Relaxed structures from a DFT study of a vacancy of S in free-standing monolayer WS2 (2H) under 2% biaxial tension

They can include metastable forms and reference structures, such as a clean host or a free molecule. Learned potentials proposed many of the starting structures, and made any amorphous part.

A slab (S71W36, charge +2), relaxed in r2SCAN+rVV10:
107
Lattice="19.4003 0 0 -9.7001 16.8011 0 0 0 19" pbc="T T F"
S 0.001 1.867 7.886
S 3.219 1.888 7.962
S 6.462 1.874 8.016
S 9.701 1.872 8.027
S 12.94 1.874 8.017
S 16.183 1.888 7.962
S -1.628 4.644 7.962
S 1.627 4.642 7.963
S 4.852 4.668 8.016
S 8.084 4.67 8.034
S 11.317 4.67 8.034
S 14.548 4.669 8.017
S -3.237 7.459 8.016
S 0 7.461 7.998
S 3.237 7.458 8.016
S 6.469 7.466 8.034
S 9.7 7.467 8.041
S 12.931 7.466 8.034
S -4.855 10.264 8.027
S -1.619 10.264 8.014
S 1.62 10.264 8.015
S 4.856 10.265 8.027
S 8.086 10.266 8.034
S 11.315 10.266 8.034
S -6.476 13.069 8.016
S -3.237 13.066 8.014
S 0.001 13.067 8.013
S 3.239 13.067 8.015
S 6.477 13.069 8.017
S 9.7 13.065 8.016
S -8.109 15.869 7.962
S -4.854 15.87 7.997
S -1.616 15.871 8.014
S 1.62 15.872 8.015
S 4.856 15.871 7.999
S 8.111 15.87 7.962
W 3.2 0.019 9.504
W 6.456 0.003 9.545
W 12.947 0.004 9.546
W 16.202 0.02 9.505
W 0.002 0.074 9.464
W -1.551 2.764 9.464
W 1.553 2.762 9.465
W 4.826 2.799 9.542
W 14.575 2.8 9.543
W -3.221 5.58 9.543
W 0 5.561 9.505
W 3.22 5.579 9.543
W -1.614 8.389 9.546
W 1.614 8.388 9.546
W 0.001 11.198 9.55
W -8.094 14.022 9.543
W -4.859 14.009 9.545
W -1.619 14.002 9.55
W 4.86 14.01 9.546
W 8.096 14.023 9.543
W 9.701 0.001 9.555
W 8.077 2.799 9.564
W 11.325 2.799 9.565
W 6.46 5.596 9.568
W 9.7 5.598 9.577
W 12.941 5.596 9.569
W -4.845 8.395 9.565
W 4.845 8.395 9.565
W 8.082 8.402 9.577
W 11.318 8.402 9.577
W -6.469 11.208 9.565
W -3.234 11.2 9.555
W 3.235 11.201 9.556
W 6.469 11.208 9.565
W 9.7 11.209 9.569
W 1.621 14.002 9.55
S 3.139 1.863 11.039
S 16.263 1.864 11.04
S -1.566 4.586 11.04
S 1.567 4.585 11.04
S -8.127 15.952 11.039
S 8.13 15.953 11.04
S 6.44 1.862 11.087
S 9.701 1.862 11.098
S 12.962 1.863 11.088
S 4.828 4.654 11.09
S 8.076 4.66 11.107
S 11.325 4.66 11.108
S 14.573 4.654 11.09
S -3.216 7.446 11.087
S 0.001 7.426 11.067
S 3.216 7.445 11.087
S 6.457 7.464 11.108
S 9.7 7.467 11.114
S 12.943 7.464 11.108
S -4.846 10.27 11.098
S -1.613 10.258 11.087
S 1.614 10.258 11.087
S 4.846 10.27 11.099
S 8.082 10.277 11.108
S 11.319 10.277 11.108
S -6.476 13.094 11.087
S -3.239 13.075 11.087
S 0.001 13.067 11.087
S 3.241 13.075 11.087
S 6.477 13.094 11.088
S 9.701 13.093 11.091
S -4.884 15.888 11.067
S -1.625 15.869 11.087
S 1.627 15.869 11.087
S 4.887 15.889 11.068

A slab (S71W36, charge +1, net moment 1 μB), relaxed in r2SCAN+rVV10:
107
Lattice="19.4003 0 0 -9.7001 16.8011 0 0 0 19" pbc="T T F"
S 0 1.867 7.899
S 3.217 1.887 7.971
S 6.459 1.872 8.014
S 9.701 1.87 8.019
S 12.943 1.872 8.013
S 16.186 1.888 7.97
S -1.626 4.642 7.969
S 1.626 4.64 7.971
S 4.849 4.665 8.014
S 8.082 4.666 8.022
S 11.319 4.667 8.021
S 14.552 4.666 8.013
S -3.234 7.457 8.012
S 0 7.46 8
S 3.234 7.456 8.013
S 6.466 7.465 8.022
S 9.7 7.467 8.023
S 12.934 7.466 8.021
S -4.853 10.266 8.018
S -1.618 10.264 8.011
S 1.619 10.264 8.012
S 4.853 10.265 8.019
S 8.085 10.269 8.022
S 11.316 10.269 8.021
S -6.476 13.072 8.013
S -3.237 13.067 8.012
S 0.001 13.067 8.011
S 3.238 13.068 8.012
S 6.477 13.072 8.014
S 9.7 13.069 8.014
S -8.109 15.872 7.971
S -4.855 15.87 8
S -1.618 15.87 8.012
S 1.62 15.871 8.012
S 4.858 15.871 8
S 8.112 15.872 7.97
W 3.202 0.018 9.513
W 6.457 0.003 9.547
W 12.946 0.004 9.547
W 16.202 0.019 9.512
W 0.001 0.074 9.477
W -1.552 2.764 9.476
W 1.553 2.762 9.477
W 4.827 2.799 9.546
W 14.575 2.8 9.545
W -3.222 5.581 9.545
W 0 5.561 9.512
W 3.222 5.579 9.546
W -1.614 8.389 9.546
W 1.615 8.389 9.547
W 0 11.197 9.55
W -8.095 14.021 9.546
W -4.858 14.008 9.547
W 1.62 14.002 9.55
W 4.86 14.009 9.547
W 8.096 14.021 9.546
W 9.701 0 9.553
W 8.078 2.798 9.558
W 11.324 2.798 9.558
W 6.461 5.596 9.56
W 9.7 5.598 9.562
W 12.94 5.597 9.559
W -4.846 8.396 9.557
W 4.845 8.395 9.558
W 8.082 8.401 9.562
W 11.318 8.401 9.561
W -6.468 11.207 9.558
W -3.234 11.2 9.553
W 3.235 11.2 9.553
W 6.469 11.207 9.558
W 9.7 11.208 9.56
W -1.618 14.002 9.55
S -1.57 4.59 11.05
S 1.569 4.589 11.05
S 3.144 1.864 11.051
S 6.445 1.864 11.089
S 9.701 1.864 11.095
S 12.958 1.865 11.089
S 16.258 1.864 11.05
S 4.834 4.657 11.092
S 8.079 4.663 11.099
S 11.322 4.663 11.099
S 14.568 4.657 11.091
S -3.22 7.449 11.088
S 0 7.43 11.072
S 3.22 7.448 11.089
S 6.461 7.464 11.099
S 9.7 7.467 11.101
S 12.939 7.465 11.099
S -4.848 10.268 11.095
S -1.614 10.259 11.088
S 1.615 10.259 11.088
S 4.848 10.268 11.095
S 8.083 10.273 11.099
S 11.318 10.273 11.099
S -6.476 13.088 11.089
S -3.239 13.073 11.088
S 0.001 13.067 11.089
S 3.24 13.073 11.088
S 6.477 13.089 11.089
S 9.701 13.087 11.093
S -8.125 15.947 11.051
S -4.88 15.885 11.073
S -1.623 15.869 11.089
S 1.626 15.869 11.089
S 4.884 15.887 11.072
S 8.128 15.948 11.05

A slab (S71W36), relaxed in r2SCAN+rVV10:
107
Lattice="19.4003 0 0 -9.7001 16.8011 0 0 0 19" pbc="T T F"
S 0.001 1.866 7.885
S 3.218 1.887 7.961
S 6.462 1.873 8.01
S 9.701 1.872 8.021
S 12.94 1.874 8.011
S 16.182 1.888 7.961
S -1.628 4.643 7.961
S 1.627 4.642 7.961
S 4.852 4.668 8.01
S 8.084 4.669 8.027
S 11.317 4.669 8.027
S 14.548 4.668 8.011
S -3.237 7.459 8.011
S 0 7.462 7.994
S 3.237 7.458 8.011
S 6.469 7.466 8.027
S 9.7 7.467 8.033
S 12.931 7.466 8.028
S -4.855 10.264 8.021
S -1.619 10.264 8.011
S 1.62 10.264 8.011
S 4.855 10.264 8.021
S 8.085 10.266 8.028
S 11.315 10.266 8.028
S -6.476 13.068 8.011
S -3.237 13.066 8.011
S 0 13.067 8.011
S 3.238 13.066 8.011
S 6.476 13.069 8.012
S 9.7 13.064 8.011
S -8.109 15.869 7.961
S -4.854 15.869 7.994
S -1.617 15.871 8.011
S 1.619 15.871 8.011
S 4.854 15.87 7.995
S 8.11 15.87 7.962
W 3.2 0.018 9.504
W 6.456 0.004 9.545
W 12.946 0.005 9.546
W 16.201 0.019 9.505
W 0.001 0.075 9.465
W -1.551 2.762 9.464
W 1.551 2.761 9.465
W 4.826 2.8 9.541
W 14.574 2.801 9.542
W -3.223 5.58 9.541
W 0 5.561 9.505
W 3.222 5.578 9.541
W -1.615 8.388 9.545
W 1.615 8.387 9.545
W -8.096 14.021 9.542
W -4.86 14.008 9.545
W 4.861 14.008 9.546
W 8.096 14.021 9.542
W 9.701 0.001 9.555
W 8.077 2.799 9.562
W 11.324 2.799 9.563
W 6.461 5.596 9.565
W 9.7 5.599 9.573
W 12.939 5.597 9.565
W -4.846 8.395 9.563
W 4.845 8.394 9.562
W 8.082 8.401 9.573
W 11.318 8.401 9.573
W -6.469 11.207 9.563
W -3.235 11.199 9.555
W 0 11.196 9.551
W 3.235 11.199 9.555
W 6.469 11.207 9.563
W 9.7 11.207 9.566
W -1.62 14.002 9.551
W 1.62 14.002 9.551
S 3.141 1.864 11.044
S 16.261 1.864 11.045
S -1.569 4.587 11.044
S 1.568 4.586 11.044
S -8.127 15.949 11.045
S 8.129 15.95 11.045
S 6.44 1.864 11.091
S 9.7 1.863 11.101
S 12.961 1.864 11.092
S 4.83 4.654 11.093
S 8.076 4.661 11.108
S 11.324 4.661 11.109
S 14.571 4.655 11.094
S -3.218 7.445 11.091
S 0 7.426 11.069
S 3.218 7.444 11.091
S 6.458 7.463 11.109
S 9.7 7.467 11.115
S 12.941 7.464 11.109
S -4.847 10.268 11.101
S -1.614 10.256 11.09
S 1.614 10.256 11.09
S 4.847 10.268 11.101
S 8.082 10.276 11.109
S 11.318 10.276 11.109
S -6.478 13.092 11.092
S -3.241 13.074 11.09
S 0 13.067 11.091
S 3.241 13.074 11.09
S 6.478 13.092 11.092
S 9.7 13.091 11.095
S -4.884 15.887 11.069
S -1.626 15.87 11.09
S 1.627 15.87 11.091
S 4.886 15.888 11.07

A slab (S71W36), relaxed in HSE06:
107
Lattice="19.3326 0 0 -9.6663 16.7425 0 0 0 19" pbc="T T F"
S 0 1.86 7.895
S 3.206 1.883 7.967
S 6.439 1.867 8.014
S 9.667 1.865 8.023
S 12.895 1.867 8.014
S 16.127 1.883 7.967
S -1.623 4.625 7.968
S 1.623 4.625 7.968
S 4.835 4.651 8.014
S 8.056 4.652 8.028
S 11.278 4.652 8.028
S 14.498 4.651 8.015
S -3.225 7.432 8.014
S 0 7.435 7.998
S 3.226 7.432 8.014
S 6.446 7.44 8.028
S 9.667 7.441 8.032
S 12.887 7.44 8.028
S -4.837 10.229 8.023
S -1.613 10.228 8.014
S 1.614 10.228 8.014
S 4.838 10.229 8.023
S 8.057 10.23 8.028
S 11.276 10.231 8.028
S -6.453 13.023 8.014
S -3.226 13.021 8.014
S 0 13.022 8.014
S 3.226 13.021 8.014
S 6.454 13.023 8.014
S 9.667 13.02 8.014
S -8.083 15.815 7.967
S -4.837 15.815 7.998
S -1.612 15.816 8.014
S 1.613 15.816 8.014
S 4.838 15.815 7.998
S 8.084 15.815 7.967
W 3.189 0.019 9.505
W 6.433 0.005 9.544
W 12.9 0.005 9.544
W 16.144 0.019 9.506
W 0.001 0.074 9.468
W -1.547 2.753 9.468
W 1.548 2.753 9.468
W 4.81 2.791 9.541
W 14.523 2.791 9.542
W 0 5.542 9.506
W -3.211 5.56 9.542
W 3.212 5.559 9.542
W -1.609 8.359 9.544
W 1.61 8.358 9.544
W 0 11.158 9.549
W -8.068 13.971 9.541
W -4.843 13.959 9.544
W -1.614 13.954 9.549
W 1.615 13.954 9.549
W 4.844 13.959 9.544
W 8.068 13.971 9.542
W 9.667 0.001 9.553
W 8.049 2.789 9.559
W 11.285 2.789 9.56
W 6.439 5.577 9.562
W 9.667 5.579 9.567
W 12.895 5.577 9.562
W -4.829 8.365 9.56
W 4.829 8.365 9.559
W 8.055 8.372 9.567
W 11.279 8.372 9.568
W -6.447 11.168 9.559
W -3.223 11.16 9.553
W 3.224 11.16 9.553
W 6.447 11.168 9.559
W 9.667 11.168 9.562
S 3.133 1.857 11.042
S 16.201 1.857 11.042
S -1.563 4.574 11.042
S 1.564 4.573 11.042
S -8.098 15.892 11.042
S 8.099 15.892 11.042
S 6.419 1.858 11.085
S 9.667 1.858 11.093
S 12.914 1.858 11.085
S 4.815 4.639 11.089
S 8.05 4.646 11.1
S 11.284 4.646 11.101
S 14.519 4.64 11.089
S -3.207 7.42 11.085
S 0.001 7.401 11.064
S 3.208 7.42 11.085
S 6.438 7.438 11.1
S 9.667 7.441 11.105
S 12.896 7.438 11.101
S -4.831 10.232 11.094
S -1.609 10.221 11.084
S 1.609 10.221 11.084
S 4.832 10.232 11.093
S 8.055 10.239 11.1
S 11.279 10.239 11.1
S -6.455 13.045 11.085
S -3.229 13.028 11.084
S 0 13.022 11.084
S 3.23 13.028 11.084
S 6.456 13.044 11.085
S 9.667 13.043 11.089
S -4.867 15.832 11.064
S -1.62 15.815 11.084
S 1.621 15.815 11.084
S 4.868 15.832 11.064

A slab (S71W36, charge -1, net moment 1 μB), relaxed in r2SCAN+rVV10:
107
Lattice="19.4003 0 0 -9.7001 16.8011 0 0 0 19" pbc="T T F"
S -0.001 1.884 7.889
S 3.26 1.869 7.938
S 16.139 1.867 7.936
S 6.475 1.868 8.002
S 9.7 1.868 8.014
S 12.925 1.868 8.002
S -1.622 4.665 7.956
S 1.622 4.659 7.96
S 4.856 4.67 8.004
S 8.086 4.671 8.02
S 11.314 4.671 8.02
S 14.543 4.671 8.002
S -3.236 7.464 8.011
S 0.001 7.459 8.003
S 3.236 7.463 8.012
S 6.469 7.472 8.027
S 9.7 7.475 8.031
S 12.931 7.473 8.025
S -4.855 10.269 8.025
S -1.618 10.262 8.018
S 1.619 10.262 8.019
S 4.855 10.269 8.027
S 8.086 10.277 8.032
S 11.314 10.277 8.032
S -6.478 13.076 8.018
S -3.234 13.062 8.015
S 0.001 13.061 8.015
S 3.235 13.062 8.016
S 6.478 13.076 8.019
S 9.7 13.08 8.022
S -8.112 15.884 7.976
S -4.842 15.86 7.99
S -1.613 15.863 8.008
S 1.614 15.863 8.009
S 4.844 15.861 7.992
S 8.113 15.885 7.978
W 1.618 2.73 9.437
W 17.78 2.739 9.432
W 3.223 0.018 9.504
W 6.465 0 9.541
W 12.936 0.001 9.542
W 16.179 0.02 9.505
W 0.005 0.116 9.491
W 4.841 2.793 9.53
W 14.558 2.794 9.528
W -0.001 5.56 9.513
W 3.224 5.578 9.534
W 16.175 5.58 9.531
W -4.854 14.007 9.548
W 4.855 14.008 9.55
W 8.081 2.798 9.555
W 11.319 2.798 9.555
W 6.464 5.598 9.558
W 9.7 5.602 9.566
W 12.936 5.598 9.557
W -4.846 8.397 9.563
W -1.614 8.387 9.551
W 1.614 8.386 9.552
W 4.845 8.396 9.564
W 8.083 8.407 9.572
W 11.317 8.407 9.571
W -6.469 11.214 9.567
W -3.233 11.198 9.561
W 0 11.194 9.558
W 3.233 11.198 9.562
W 6.469 11.214 9.568
W 9.7 11.218 9.571
W -8.094 14.033 9.55
W -1.617 13.999 9.553
W 1.618 13.999 9.554
W 8.095 14.033 9.551
W 0 16.799 9.552
S 3.171 1.854 11.05
S 16.23 1.859 11.047
S -1.586 4.564 11.029
S 1.584 4.56 11.03
S 6.45 1.863 11.085
S 9.7 1.863 11.095
S 12.951 1.864 11.084
S 4.833 4.651 11.082
S 8.078 4.662 11.101
S 11.322 4.662 11.1
S 14.567 4.652 11.08
S -3.22 7.44 11.091
S 0 7.421 11.076
S 3.22 7.439 11.092
S 6.46 7.463 11.106
S 9.7 7.469 11.111
S 12.94 7.463 11.104
S -4.848 10.269 11.104
S -1.615 10.254 11.097
S 1.615 10.254 11.098
S 4.849 10.268 11.105
S 8.083 10.28 11.111
S 11.318 10.28 11.111
S -6.476 13.098 11.097
S -3.238 13.072 11.094
S 0 13.065 11.096
S 3.238 13.073 11.095
S 6.477 13.099 11.098
S 9.7 13.104 11.101
S -4.871 15.885 11.07
S -1.623 15.869 11.09
S 1.623 15.869 11.09
S 4.873 15.886 11.07
S -8.117 15.97 11.056
S 8.122 15.971 11.054

A slab (S71W36, charge -2, net moment 2 μB), relaxed in r2SCAN+rVV10:
107
Lattice="19.4003 0 0 -9.7001 16.8011 0 0 0 19" pbc="T T F"
S -0.003 1.87 7.888
S 3.25 1.864 7.943
S 16.148 1.863 7.941
S -1.624 4.685 7.942
S 1.62 4.675 7.948
S -8.075 15.857 7.946
S 8.078 15.86 7.948
S 6.469 1.868 8.01
S 9.7 1.867 8.024
S 12.93 1.867 8.009
S 4.851 4.668 8.008
S 8.083 4.667 8.028
S 11.315 4.667 8.027
S 14.546 4.669 8.005
S -3.236 7.47 8.009
S 0 7.476 7.995
S 3.234 7.467 8.012
S 6.467 7.468 8.029
S 9.699 7.467 8.033
S 12.932 7.468 8.027
S -4.852 10.267 8.024
S -1.617 10.271 8.017
S 1.618 10.271 8.018
S 4.851 10.266 8.026
S 8.083 10.267 8.029
S 11.316 10.267 8.028
S -6.468 13.066 8.011
S -3.229 13.063 8.016
S 0.001 13.067 8.019
S 3.231 13.064 8.018
S 6.468 13.066 8.012
S 9.7 13.067 8.01
S -4.839 15.861 7.993
S -1.612 15.865 8.016
S 1.613 15.865 8.017
S 4.842 15.862 7.995
W 0.009 0.035 9.433
W -1.603 2.791 9.425
W 1.597 2.772 9.431
W 3.218 0.011 9.499
W 16.185 0.013 9.501
W 4.829 2.791 9.532
W 14.569 2.793 9.529
W -3.219 5.587 9.529
W -0.004 5.577 9.501
W 3.215 5.584 9.532
W -1.613 8.397 9.546
W 1.612 8.396 9.548
W -8.087 14.025 9.533
W -4.849 14.005 9.546
W 4.851 14.006 9.548
W 8.088 14.025 9.533
W -3.237 16.798 9.545
W 3.238 16.799 9.546
W 8.078 2.797 9.562
W 11.321 2.797 9.561
W 6.458 5.596 9.56
W 9.699 5.598 9.57
W 12.94 5.596 9.559
W -4.846 8.398 9.562
W 4.844 8.397 9.564
W 8.082 8.401 9.572
W 11.318 8.401 9.571
W -6.467 11.207 9.563
W -3.232 11.201 9.56
W 0 11.2 9.559
W 3.232 11.201 9.562
W 6.467 11.207 9.564
W 9.7 11.21 9.561
W -1.616 14 9.558
W 1.617 14 9.558
W 0 16.799 9.56
S 3.146 1.862 11.038
S 16.256 1.868 11.034
S -1.576 4.588 11.034
S 1.568 4.579 11.031
S -8.124 15.95 11.036
S 8.133 15.952 11.033
S 6.441 1.862 11.087
S 9.7 1.864 11.101
S 12.96 1.863 11.087
S 4.822 4.651 11.08
S 8.074 4.661 11.104
S 11.325 4.662 11.103
S 14.576 4.652 11.077
S -3.218 7.446 11.087
S -0.001 7.432 11.068
S 3.216 7.443 11.089
S 6.458 7.461 11.105
S 9.7 7.467 11.112
S 12.941 7.461 11.104
S -4.848 10.269 11.101
S -1.615 10.258 11.096
S 1.614 10.259 11.096
S 4.847 10.268 11.103
S 8.084 10.278 11.106
S 11.316 10.278 11.105
S -6.476 13.093 11.088
S -3.238 13.072 11.095
S 0 13.067 11.099
S 3.239 13.073 11.096
S 6.478 13.094 11.089
S 9.7 13.1 11.081
S -4.878 15.884 11.066
S -1.624 15.869 11.095
S 1.625 15.869 11.095
S 4.88 15.885 11.067

A slab (S71W36, charge -2), relaxed in r2SCAN+rVV10:
107
Lattice="19.4003 0 0 -9.7001 16.8011 0 0 0 19" pbc="T T F"
S 0.016 1.882 7.876
S 3.286 1.868 7.921
S 1.642 4.701 7.927
S 6.486 1.868 8
S 9.706 1.867 8.024
S 12.932 1.868 8.017
S 16.149 1.865 7.961
S -1.612 4.61 7.996
S 4.875 4.681 7.99
S 8.101 4.673 8.025
S 11.329 4.669 8.037
S 14.561 4.66 8.03
S -3.229 7.447 8.03
S -0.002 7.461 8
S 3.244 7.479 8.002
S 6.481 7.481 8.026
S 9.713 7.476 8.044
S 12.942 7.467 8.048
S -4.854 10.265 8.045
S -1.624 10.259 8.029
S 1.611 10.264 8.017
S 4.855 10.271 8.026
S 8.092 10.28 8.039
S 11.32 10.278 8.049
S -6.483 13.084 8.031
S -3.242 13.062 8.029
S -0.011 13.059 8.021
S 3.222 13.057 8.014
S 6.47 13.069 8.02
S 9.7 13.085 8.033
S 4.817 15.848 7.983
S -8.132 15.906 8.001
S -4.851 15.865 7.996
S -1.619 15.861 8.015
S 1.602 15.86 8.013
S 8.08 15.862 7.969
W 1.641 2.796 9.371
W 3.23 0.048 9.504
W 6.46 0 9.545
W 19.264 0.135 9.5
W 17.811 2.622 9.489
W 4.851 2.802 9.515
W 0.033 5.564 9.507
W 3.236 5.596 9.515
W 1.615 8.39 9.547
W 4.84 13.999 9.549
W 3.226 16.793 9.547
W 6.443 16.79 9.506
W 8.085 2.799 9.56
W 11.324 2.794 9.569
W 14.565 2.782 9.552
W -3.208 5.564 9.554
W 6.475 5.605 9.554
W 9.71 5.601 9.577
W 12.95 5.591 9.58
W -4.835 8.392 9.583
W -1.608 8.382 9.562
W 4.849 8.401 9.561
W 8.089 8.41 9.578
W 11.326 8.407 9.588
W -6.467 11.219 9.584
W -3.234 11.199 9.575
W -0.004 11.193 9.563
W 3.228 11.196 9.561
W 6.465 11.211 9.571
W 9.7 11.222 9.582
W -8.101 14.045 9.556
W -4.859 14.016 9.561
W -1.623 13.999 9.562
W 1.608 13.995 9.557
W 8.077 14.029 9.555
W -0.006 16.797 9.559
S 3.153 1.898 11.025
S -1.548 4.522 11.032
S 1.605 4.567 11.019
S -8.167 16.007 11.034
S 16.222 1.808 11.087
S 6.445 1.867 11.085
S 9.698 1.861 11.103
S 12.95 1.852 11.098
S 14.584 4.642 11.104
S 4.839 4.659 11.067
S 8.081 4.664 11.104
S 11.328 4.657 11.116
S -3.205 7.43 11.109
S 0.011 7.415 11.076
S 3.223 7.444 11.086
S 6.463 7.466 11.105
S 9.704 7.47 11.121
S 12.948 7.46 11.123
S -4.846 10.269 11.12
S -1.613 10.252 11.107
S 1.613 10.25 11.098
S 4.844 10.267 11.105
S 8.081 10.283 11.118
S 11.319 10.285 11.124
S -6.483 13.112 11.109
S -3.242 13.077 11.106
S -0.005 13.063 11.102
S 3.228 13.066 11.096
S 6.463 13.092 11.1
S 9.697 13.114 11.107
S -4.884 15.9 11.075
S -1.631 15.871 11.097
S 1.613 15.863 11.095
S 4.847 15.867 11.077
S 8.061 15.954 11.088

A slab (S71W36, charge -1, net moment 1 μB), relaxed in HSE06:
107
Lattice="19.3326 0 0 -9.6663 16.7425 0 0 0 19" pbc="T T F"
S 0 1.877 7.894
S 3.252 1.86 7.94
S 16.082 1.859 7.94
S 6.454 1.86 8.007
S 9.667 1.86 8.019
S 12.881 1.86 8.007
S -1.615 4.65 7.961
S 1.617 4.648 7.962
S 4.841 4.653 8.008
S 8.059 4.653 8.025
S 11.275 4.653 8.024
S 14.494 4.654 8.007
S -3.224 7.438 8.015
S 0.001 7.433 8.008
S 3.226 7.437 8.016
S 6.448 7.445 8.03
S 9.667 7.447 8.035
S 12.886 7.446 8.03
S -4.837 10.232 8.03
S -1.611 10.226 8.022
S 1.614 10.226 8.023
S 4.84 10.232 8.031
S 8.059 10.239 8.036
S 11.276 10.239 8.036
S -6.454 13.029 8.022
S -3.222 13.015 8.019
S 0.002 13.014 8.02
S 3.225 13.015 8.02
S 6.457 13.029 8.023
S 9.667 13.031 8.026
S -8.083 15.826 7.979
S -4.824 15.804 7.995
S -1.606 15.807 8.013
S 1.609 15.807 8.013
S 4.828 15.804 7.996
S 8.087 15.826 7.98
W 1.617 2.725 9.433
W 17.716 2.729 9.431
W 3.212 0.016 9.503
W 6.443 -0.001 9.541
W 12.892 -0.001 9.541
W 16.124 0.016 9.503
W 0.004 0.109 9.486
W 4.826 2.782 9.529
W 14.508 2.783 9.529
W 0.001 5.543 9.514
W 3.216 5.56 9.532
W 16.119 5.561 9.531
W -8.065 13.982 9.55
W -4.836 13.957 9.548
W 4.839 13.957 9.549
W 8.054 2.787 9.555
W 11.28 2.787 9.555
W 6.443 5.577 9.558
W 9.667 5.581 9.565
W 12.891 5.578 9.557
W -4.828 8.367 9.562
W -1.608 8.357 9.551
W 1.61 8.357 9.552
W 4.831 8.367 9.563
W 8.056 8.376 9.571
W 11.279 8.376 9.571
W -6.446 11.173 9.567
W -3.221 11.159 9.56
W 0.001 11.155 9.558
W 3.223 11.159 9.561
W 6.448 11.173 9.568
W 9.668 11.176 9.57
W -1.61 13.949 9.553
W 1.613 13.949 9.554
W 8.068 13.982 9.55
W 0.001 16.739 9.552
S 3.161 1.847 11.044
S 16.173 1.849 11.043
S -1.581 4.549 11.025
S 1.582 4.547 11.025
S -8.088 15.911 11.049
S 8.093 15.912 11.049
S 6.428 1.856 11.08
S 9.667 1.855 11.09
S 12.907 1.856 11.08
S 4.817 4.634 11.077
S 8.051 4.645 11.096
S 11.284 4.645 11.096
S 14.517 4.635 11.076
S -3.209 7.413 11.086
S 0.001 7.396 11.071
S 3.211 7.413 11.087
S 6.44 7.435 11.1
S 9.668 7.441 11.106
S 12.895 7.436 11.1
S -4.831 10.232 11.099
S -1.608 10.218 11.092
S 1.61 10.218 11.093
S 4.833 10.232 11.1
S 8.056 10.242 11.106
S 11.279 10.243 11.106
S -3.226 13.026 11.089
S 0.001 13.019 11.091
S 3.228 13.026 11.09
S -6.452 13.051 11.091
S 6.456 13.051 11.092
S 9.668 13.055 11.096
S -4.854 15.829 11.064
S -1.616 15.813 11.085
S 1.619 15.813 11.085
S 4.858 15.829 11.065

A slab (S71W36, charge -2), relaxed in HSE06:
107
Lattice="19.3326 0 0 -9.6663 16.7425 0 0 0 19" pbc="T T F"
S -0.016 1.873 7.878
S 16.052 1.86 7.926
S -1.639 4.692 7.929
S 3.241 1.86 7.964
S 6.444 1.863 8.024
S 9.659 1.862 8.031
S 12.866 1.862 8.007
S 1.605 4.591 8.003
S 4.822 4.645 8.037
S 8.042 4.654 8.045
S 11.257 4.657 8.032
S 14.471 4.666 7.996
S 0.002 7.436 8.005
S 3.217 7.422 8.037
S -3.234 7.456 8.007
S 12.872 7.455 8.033
S -4.839 10.237 8.031
S -1.606 10.229 8.023
S 1.619 10.223 8.036
S 11.267 10.244 8.046
S -6.449 13.023 8.026
S -3.21 13.011 8.02
S 0.011 13.014 8.027
S 3.231 13.017 8.036
S 6.46 13.038 8.038
S 9.665 13.038 8.04
S -8.051 15.804 7.97
S -4.797 15.791 7.987
S -1.596 15.806 8.019
S 1.613 15.807 8.022
S 4.833 15.81 8.003
S 8.106 15.853 8.008
S 6.435 7.441 8.055
S 9.652 7.45 8.051
S 4.838 10.23 8.052
S 8.051 10.242 8.056
W 17.695 2.792 9.366
W 12.894 0.002 9.547
W 16.114 0.048 9.505
W 0.142 0.13 9.497
W 1.584 2.608 9.487
W 14.495 2.794 9.515
W -0.035 5.546 9.506
W 16.105 5.579 9.515
W -1.61 8.361 9.548
W -4.823 13.95 9.548
W -6.418 16.73 9.502
W -3.214 16.734 9.548
W 4.816 2.774 9.554
W 8.048 2.785 9.571
W 11.273 2.79 9.562
W 3.197 5.545 9.556
W 6.428 5.573 9.583
W 9.655 5.583 9.58
W 12.878 5.586 9.556
W -4.834 8.373 9.562
W 1.603 8.353 9.563
W 4.819 8.363 9.585
W 8.046 8.378 9.591
W 11.27 8.381 9.58
W -6.444 11.172 9.572
W -3.217 11.157 9.562
W 0.003 11.154 9.565
W 3.223 11.16 9.577
W 6.444 11.18 9.586
W 9.665 11.183 9.584
W -1.603 13.946 9.558
W -8.05 13.98 9.557
W 1.617 13.951 9.564
W 4.843 13.967 9.563
W 8.073 13.995 9.558
W 0.005 16.739 9.561
S 16.19 1.896 11.019
S 1.54 4.505 11.026
S -1.604 4.553 11.013
S 8.139 15.953 11.027
S 3.166 1.797 11.083
S 6.426 1.845 11.095
S 9.667 1.855 11.101
S 12.909 1.863 11.081
S 4.798 4.626 11.102
S 8.043 4.642 11.114
S 11.279 4.648 11.102
S 14.509 4.644 11.063
S -3.214 7.418 11.081
S -0.012 7.389 11.072
S 3.193 7.404 11.106
S 6.429 7.435 11.122
S 9.661 7.444 11.119
S 12.891 7.441 11.102
S -4.828 10.233 11.101
S -1.608 10.215 11.094
S 1.606 10.216 11.104
S 4.829 10.234 11.118
S 8.053 10.249 11.122
S 11.279 10.248 11.115
S -6.441 13.047 11.096
S -3.217 13.02 11.092
S 0.005 13.018 11.099
S 3.231 13.032 11.103
S 6.461 13.067 11.107
S 9.669 13.068 11.104
S -4.831 15.812 11.071
S -1.608 15.808 11.092
S 1.624 15.816 11.094
S 4.866 15.847 11.072
S -8.028 15.898 11.085
